Relaxed surfaces of NaBaAs (P63/mmc)

Miller indices refer to the conventional cell with roughly a = 5.0 Å, c = 8.1 Å. A slab's termination, or an adsorbate's site, needn't be the most stable one. Unless it was free, the lattice is the bulk crystal's, which may come from another functional.

A (10-11) slab (16 As, 16 Ba and 16 Na atoms), relaxed in r2SCAN with the first 18 atoms held:
48
Lattice="9.8374 0 0 -2.5143 9.6237 0 0 0 31.1634" pbc="T T F"
As 7.897 2.063 13.341
As 6.64 6.875 13.341
Ba 4.809 3.827 13.661
Ba 3.552 8.638 13.661
As 2.978 0.778 13.981
As 1.721 5.59 13.981
Na 1.721 3.02 15.262
Na 0.464 7.832 15.262
Ba 8.47 4.783 15.582
Ba 7.213 9.595 15.582
Na 6.64 1.735 15.902
Na 5.382 6.547 15.902
As 5.382 3.976 17.182
As 4.125 8.788 17.182
Ba 3.552 0.928 17.502
Ba 2.294 5.74 17.502
As 0.464 2.691 17.822
As -0.793 7.503 17.822
Na 0.497 2.88 8.107
Na -1.052 7.392 8.16
Ba 3.745 0.937 8.323
As 0.804 0.289 9.437
Na 2.28 5.784 9.357
As -0.658 4.985 9.582
Ba 7.413 1.904 10.028
As 4.333 3.578 10.067
As 3.044 8.62 10.098
Ba 5.724 6.606 10.176
Na 4.343 1.134 11.577
Ba 1.335 3.081 11.692
Ba 0.114 7.589 11.679
Na 7.042 9.529 12.144
Na 8.054 4.685 12.171
Na 0.307 0.07 18.993
Na -1.195 4.849 19.02
Ba 7.026 1.673 19.471
Ba 5.732 6.79 19.484
Na 4.017 3.621 19.586
Ba 0.122 7.773 20.987
As 4.027 1.177 21.096
Ba 0.948 2.85 21.136
As 2.802 5.758 21.066
As 6.504 9.393 21.582
As 7.556 4.465 21.727
Na 3.566 8.594 21.806
Ba 4.615 3.818 22.84
Na 6.898 6.986 23.003
Na 7.864 1.875 23.057

A (10-11) slab (8 As, 8 Ba and 8 Na atoms), relaxed in r2SCAN with the first 9 atoms held:
24
Lattice="4.9734 0 0 2.4867 9.518 0 0 0 30.8433" pbc="T T F"
As 4.973 8.162 13.341
Ba 2.487 5.62 13.661
As 4.973 3.078 13.981
Na 2.487 2.428 15.262
Ba 2.487 9.404 15.582
Na 4.973 6.862 15.902
As 2.487 6.213 17.182
Ba 4.973 3.671 17.502
As 2.487 1.129 17.822
Na 2.487 0.811 7.759
Ba 4.974 3.686 8.289
As 4.973 0.677 9.471
As 2.487 5.06 10.017
Ba 4.973 7.622 10.032
Na 4.973 4.562 11.581
Ba 2.487 1.926 11.693
Na 2.487 9.077 12.199
Ba 4.973 7.6 19.232
Na 4.973 0.799 19.284
Na 2.486 5.271 20.398
As 4.973 3.82 20.852
As 2.486 8.362 21.414
Ba 2.487 1.689 21.51
Na 4.972 6.731 22.551

A (0001) slab (8 As, 8 Ba and 8 Na atoms), relaxed in r2SCAN with the first 14 atoms held:
24
Lattice="4.9734 0 0 0 8.6142 0 0 0 32.7753" pbc="T T F"
Ba 0 0 12.144
Ba 2.487 4.307 12.144
Na 2.487 1.436 14.266
As 0 2.871 14.266
Na 0 5.743 14.266
As 2.487 7.178 14.266
Ba 0 0 16.388
Ba 2.487 4.307 16.388
As 2.487 1.436 18.51
Na 0 2.871 18.51
As 0 5.743 18.51
Na 2.487 7.178 18.51
Ba 0 0 20.632
Ba 2.487 4.307 20.632
Ba 0 8.329 8.252
Na 0 3.163 9.39
As 2.487 1.228 9.685
Na 2.487 6.97 10.182
As 0 5.84 10.343
As 2.487 7.081 22.433
Na 0 5.951 22.593
As 0 3.079 23.09
Na 2.487 1.144 23.386
Ba 2.487 4.592 24.523

A (10-12) slab (10 As, 10 Ba and 10 Na atoms), relaxed in r2SCAN with the first 6 atoms held:
30
Lattice="4.9734 0 0 0 12.0931 0 0 0 28.8995" pbc="T T F"
As 0 0.377 13.946
Na 2.487 6.424 13.946
Ba 2.487 2.889 14.45
Ba 0 8.936 14.45
As 0 5.401 14.954
Na 2.487 11.448 14.954
Na 2.487 0.047 7.525
As 0 6.568 8.278
Ba 2.487 8.624 8.275
Na 2.487 5.361 8.708
Ba 0 2.894 8.779
As 0 11.674 8.833
Na 0 9.349 10.639
As 2.487 3.359 10.881
Ba 2.487 11.92 11.336
Ba 0 6.035 11.443
As 2.487 8.519 11.931
Na 0 2.508 12.134
Na 0 3.27 16.765
As 2.487 9.352 16.969
Ba 0 11.837 17.457
Ba 2.487 5.952 17.563
As 2.487 2.419 18.019
Na 0 8.522 18.26
Ba 0 2.885 20.121
As 0 6.198 20.066
Na 2.487 0.418 20.192
Ba 2.487 9.247 20.625
As 0 11.303 20.622
Na 2.487 5.731 21.375
